Relaxed structures: P2/c ScTaO4(110) on Fd-3m Y2Ti2O7(110)

2 cells of ScTaO4(110) on 1 of Y2Ti2O7(110), with [1-10] along [1-10]; the film is strained by −1.1% and −4.3% in the plane and +2.9% along its normal. The learned potential PET-MAD placed the film on the substrate, for up to three pairs of terminations. DFT then relaxed up to 6 Å on each side of the interface, with the rest of the substrate held and the rest of the film rigid, and the same atoms of each slab alone.

The interface (164 O, 20 Sc, 20 Ta, 24 Ti and 24 Y atoms), relaxed in r2SCAN+rVV10:
252
Lattice="7.1271 0 0 0 10.0793 0 0 0 56" pbc="T T F"
O 2 2.576 7.308
O 5.124 2.575 7.305
Y 7.125 4.025 7.625
Ti 3.562 3.559 7.661
O 2.16 5.068 7.842
O 4.972 5.071 7.843
O 0.002 5.932 8.928
O 3.562 0.152 9.249
O 3.564 7.019 9.24
O 0 9.928 9.2
Y 1.793 1.359 9.283
Y 5.333 1.358 9.283
O 7.126 2.785 9.321
Ti 1.869 6.147 9.333
Ti 5.257 6.149 9.332
O 3.563 3.017 9.377
O 1.45 7.645 10.594
O 5.677 7.645 10.594
O 2 5.03 10.764
O 5.125 5.031 10.763
Y 3.565 8.757 10.783
Ti 0 8.946 10.763
Ti 3.565 3.728 11.237
Y 0.001 3.649 11.279
O 1.444 0.04 11.395
O 5.68 0.04 11.392
O 2.118 2.55 11.439
O 5.01 2.55 11.44
O 3.563 4.652 12.834
Y 5.402 6.449 12.839
Y 1.722 6.451 12.837
O 3.562 7.64 12.778
O 7.126 8.039 12.841
O 3.566 0.519 12.904
Ti 1.795 1.181 12.873
Ti 5.347 1.183 12.873
O 0 2.076 12.886
O 7.125 5.097 12.892
O 1.461 0 14.318
O 5.666 0 14.318
O 2.103 2.52 14.318
O 5.024 2.52 14.318
Y 0 3.78 14.639
Ti 3.564 3.78 14.639
Ti 0 8.819 14.639
Y 3.564 8.819 14.639
O 2.103 5.04 14.96
O 5.024 5.04 14.96
O 1.461 7.559 14.96
O 5.666 7.559 14.96
O 3.564 0 16.421
Y 1.782 1.26 16.421
Y 5.345 1.26 16.421
O 0 2.52 16.421
O 3.564 2.974 16.421
O 0 5.494 16.421
Ti 1.782 6.3 16.421
Ti 5.345 6.3 16.421
O 3.564 7.106 16.421
O 0 9.625 16.421
O 2.103 5.04 17.881
O 5.024 5.04 17.881
O 1.461 7.559 17.881
O 5.666 7.559 17.881
Y 0 3.78 18.202
Ti 3.564 3.78 18.202
Ti 0 8.819 18.202
Y 3.564 8.819 18.202
O 1.461 0 18.523
O 5.666 0 18.523
O 2.103 2.52 18.523
O 5.024 2.52 18.523
O 3.564 0.454 19.984
Ti 1.782 1.26 19.984
Ti 5.345 1.26 19.984
O 0 2.066 19.984
O 3.564 4.586 19.984
O 0 5.04 19.984
Y 1.782 6.3 19.984
Y 5.345 6.3 19.984
O 3.564 7.559 19.984
O 0 8.013 19.984
O 1.461 0 21.445
O 5.666 0 21.445
O 2.103 2.52 21.445
O 5.024 2.52 21.445
Y 0 3.78 21.766
Ti 3.564 3.78 21.766
Ti 0 8.819 21.766
Y 3.564 8.819 21.766
O 2.103 5.04 22.087
O 5.024 5.04 22.087
O 1.461 7.559 22.087
O 5.666 7.559 22.087
O 3.57 0.068 23.485
Y 5.333 1.34 23.481
Y 1.847 1.402 23.537
O 7.126 5.579 23.479
Ti 1.778 6.245 23.516
Ti 5.351 6.238 23.52
O 3.562 7.129 23.543
O 0 2.592 23.62
O 3.577 2.977 23.558
O 7.106 9.631 23.568
O 2.092 5.042 24.975
O 5.02 5.027 24.964
O 1.427 7.562 24.977
O 5.686 7.564 24.993
Y 3.565 8.763 25.18
Ti 0.001 8.734 25.26
Y 7.12 3.701 25.623
Ti 3.548 3.916 25.586
O 1.547 10.065 25.565
O 5.591 10.066 25.606
O 2.118 2.579 25.81
O 4.999 2.582 25.875
Ti 1.714 1.079 26.986
Ti 5.418 1.117 26.993
Y 1.789 6.404 27.007
Y 5.312 6.4 27.01
O 3.53 7.792 27.017
O 0.003 1.906 27.072
O 3.55 4.881 27.132
O 7.117 5.218 27.103
O 0.029 8.177 27.132
O 3.573 0.67 27.233
O 1.352 0.076 28.575
O 5.691 0.143 28.79
O 5.395 7.58 28.89
Y 3.562 9.107 28.899
O 1.737 7.542 29.022
Ti 7.066 8.683 28.99
O 0.027 2.311 30.01
O 3.326 1.044 30.055
O 3.455 5.986 30.339
Ta 1.508 1.409 30.646
Sc 5.311 1.517 30.559
O 7.093 7.65 30.596
Ta 1.726 6.543 30.759
Sc 5.234 6.829 30.817
O 0.738 5.013 30.979
O 4.425 3.227 31.139
O 4.15 8.536 31.137
O 0.631 9.963 31.137
O 1.724 2.32 32.279
O 5.302 0.617 32.404
O 1.876 7.4 32.427
O 5.364 5.587 32.452
Ta 4.342 3.982 32.798
Sc 0.754 4.093 32.795
Ta 4.286 9.117 32.946
Sc 0.733 9.026 32.954
O 2.666 4.857 33.055
O 6.091 8.068 33.112
O 2.623 9.949 33.13
O 6.18 3.089 33.207
O 3.949 2.45 34.019
O 0.298 0.652 34.111
O 0.329 5.716 34.088
O 3.957 7.519 34.083
Sc 2.193 1.502 34.337
Sc 2.258 6.461 34.344
Ta 5.784 1.546 34.351
Ta 5.772 6.519 34.371
O 4.755 4.955 34.825
O 4.784 9.998 34.803
O 1.222 3.225 34.919
O 1.213 8.219 34.936
O 5.847 2.261 36.075
O 5.847 7.3 36.075
O 2.287 0.526 36.181
O 2.287 5.566 36.181
Ta 1.319 3.955 36.64
Ta 1.319 8.995 36.64
Sc 4.872 4.013 36.658
Sc 4.872 9.053 36.658
O 3.136 3.023 36.949
O 6.776 4.791 36.908
O 3.136 8.063 36.949
O 6.776 9.831 36.908
O 0.944 2.382 37.815
O 0.944 7.422 37.815
O 4.429 0.617 37.858
O 4.429 5.656 37.858
Sc 6.333 1.398 38.109
Ta 2.761 1.458 38.128
Sc 6.333 6.437 38.109
Ta 2.761 6.498 38.128
O 1.793 4.883 38.585
O 1.793 9.922 38.585
O 5.36 3.15 38.693
O 5.36 8.19 38.693
O 2.873 2.191 39.848
O 2.873 7.23 39.848
O 6.441 0.456 39.954
O 6.441 5.496 39.954
Sc 1.898 3.943 40.432
Ta 5.472 3.885 40.414
Ta 5.472 8.925 40.414
Sc 1.898 8.982 40.432
O 0.162 2.953 40.723
O 3.803 4.721 40.682
O 0.162 7.993 40.723
O 3.803 9.761 40.682
O 1.455 0.546 41.631
O 5.097 2.312 41.588
O 1.455 5.586 41.631
O 5.097 7.351 41.588
Sc 3.36 1.327 41.883
Ta 6.915 1.388 41.902
Sc 3.36 6.367 41.883
Ta 6.915 6.427 41.902
O 5.947 4.812 42.358
O 5.947 9.852 42.358
O 2.387 3.08 42.467
O 2.387 8.12 42.467
O 6.993 2.175 43.6
O 6.993 7.215 43.6
O 3.443 0.379 43.727
O 3.443 5.419 43.727
Ta 2.465 3.818 44.18
Sc 6.012 3.916 44.215
Ta 2.465 8.858 44.18
Sc 6.012 8.955 44.215
O 4.296 2.899 44.53
O 0.823 4.702 44.45
O 4.296 7.939 44.53
O 0.823 9.741 44.45
O 2.076 2.23 45.315
O 2.076 7.269 45.315
O 5.548 0.522 45.377
O 5.548 5.562 45.377
Sc 0.288 1.357 45.6
Sc 0.288 6.397 45.6
Ta 3.855 1.3 45.674
Ta 3.855 6.34 45.674
O 6.624 3.165 46.233
O 2.98 4.674 46.198
O 6.624 8.205 46.233
O 2.98 9.713 46.198
O 3.907 1.953 47.396
O 3.907 6.993 47.396
O 0.22 0.708 47.493
O 0.22 5.748 47.493
Ta 6.904 4.027 47.882
Ta 6.904 9.066 47.882
Sc 3.321 3.724 47.984
Sc 3.321 8.764 47.984
O 1.412 3.489 48.644
O 1.412 8.528 48.644
O 5.208 4.071 48.688
O 5.208 9.111 48.688

The strained slab of P2/c ScTaO4(110) alone (80 O, 20 Sc and 20 Ta atoms), relaxed in r2SCAN+rVV10:
120
Lattice="7.1271 0 0 0 10.0793 0 0 0 32" pbc="T T F"
O 3.008 1.276 6.573
O 6.807 1.87 6.627
O 3.008 6.316 6.573
O 6.807 6.91 6.627
Sc 4.896 1.613 7.273
Sc 4.897 6.653 7.273
Ta 1.316 1.333 7.384
Ta 1.316 6.372 7.384
O 0.873 4.655 7.788
O 0.873 9.695 7.788
O 4.321 3.38 7.888
O 4.321 8.42 7.888
O 1.599 2.179 9.034
O 1.599 7.218 9.034
O 5.231 0.681 9.075
O 5.231 5.72 9.075
Ta 4.368 4.042 9.609
Ta 4.368 9.081 9.609
Sc 0.811 3.986 9.67
Sc 0.811 9.026 9.67
O 2.672 4.821 9.897
O 2.672 9.861 9.897
O 6.152 3.116 9.96
O 6.152 8.156 9.96
O 3.922 2.446 10.748
O 3.922 7.486 10.748
O 0.274 0.64 10.823
O 0.274 5.68 10.823
Sc 2.211 1.426 11.059
Ta 5.761 1.528 11.084
Sc 2.211 6.465 11.059
Ta 5.761 6.568 11.084
O 4.788 4.958 11.54
O 4.788 9.998 11.54
O 1.232 3.168 11.67
O 1.232 8.207 11.67
O 5.843 2.257 12.803
O 5.843 7.297 12.803
O 2.283 0.523 12.91
O 2.283 5.563 12.91
Ta 1.315 3.952 13.369
Sc 4.868 4.01 13.387
Ta 1.315 8.992 13.369
Sc 4.868 9.049 13.387
O 6.772 4.788 13.637
O 6.772 9.828 13.637
O 3.132 3.02 13.678
O 3.132 8.06 13.678
O 0.94 2.379 14.544
O 0.94 7.418 14.544
O 4.425 0.613 14.586
O 4.425 5.653 14.586
Sc 6.329 1.394 14.838
Sc 6.329 6.434 14.838
Ta 2.757 1.455 14.857
Ta 2.757 6.494 14.857
O 1.789 4.879 15.314
O 1.789 9.919 15.314
O 5.356 3.147 15.422
O 5.356 8.186 15.422
O 2.869 2.187 16.577
O 2.869 7.227 16.577
O 6.437 0.453 16.683
O 6.437 5.492 16.683
Ta 5.468 3.882 17.143
Ta 5.468 8.921 17.143
Sc 1.894 3.939 17.161
Sc 1.894 8.979 17.161
O 3.799 4.718 17.411
O 3.799 9.757 17.411
O 0.158 2.95 17.452
O 0.158 7.989 17.452
O 5.093 2.308 18.317
O 5.093 7.348 18.317
O 1.452 0.543 18.36
O 1.452 5.583 18.36
Sc 3.356 1.324 18.612
Ta 6.911 1.385 18.631
Sc 3.356 6.364 18.612
Ta 6.911 6.424 18.631
O 5.943 4.809 19.088
O 5.943 9.849 19.088
O 2.383 3.076 19.196
O 2.383 8.116 19.196
O 6.989 2.171 20.329
O 6.989 7.211 20.329
O 3.439 0.376 20.456
O 3.439 5.416 20.456
Ta 2.461 3.815 20.909
Sc 6.008 3.912 20.944
Ta 2.461 8.854 20.909
Sc 6.008 8.952 20.944
O 0.819 4.698 21.179
O 0.819 9.738 21.179
O 4.292 2.896 21.259
O 4.292 7.935 21.259
O 2.072 2.226 22.044
O 2.072 7.266 22.044
O 5.544 0.519 22.107
O 5.544 5.558 22.107
Sc 0.284 1.354 22.33
Sc 0.284 6.394 22.33
Ta 3.851 1.297 22.403
Ta 3.851 6.336 22.403
O 2.976 4.67 22.927
O 2.976 9.71 22.927
O 6.62 3.162 22.962
O 6.62 8.201 22.962
O 3.903 1.95 24.125
O 3.903 6.989 24.125
O 0.216 0.705 24.223
O 0.216 5.744 24.223
Ta 6.9 4.023 24.611
Ta 6.9 9.063 24.611
Sc 3.317 3.721 24.713
Sc 3.317 8.761 24.713
O 1.408 3.486 25.373
O 5.204 4.068 25.417
O 1.408 8.525 25.373
O 5.204 9.108 25.417
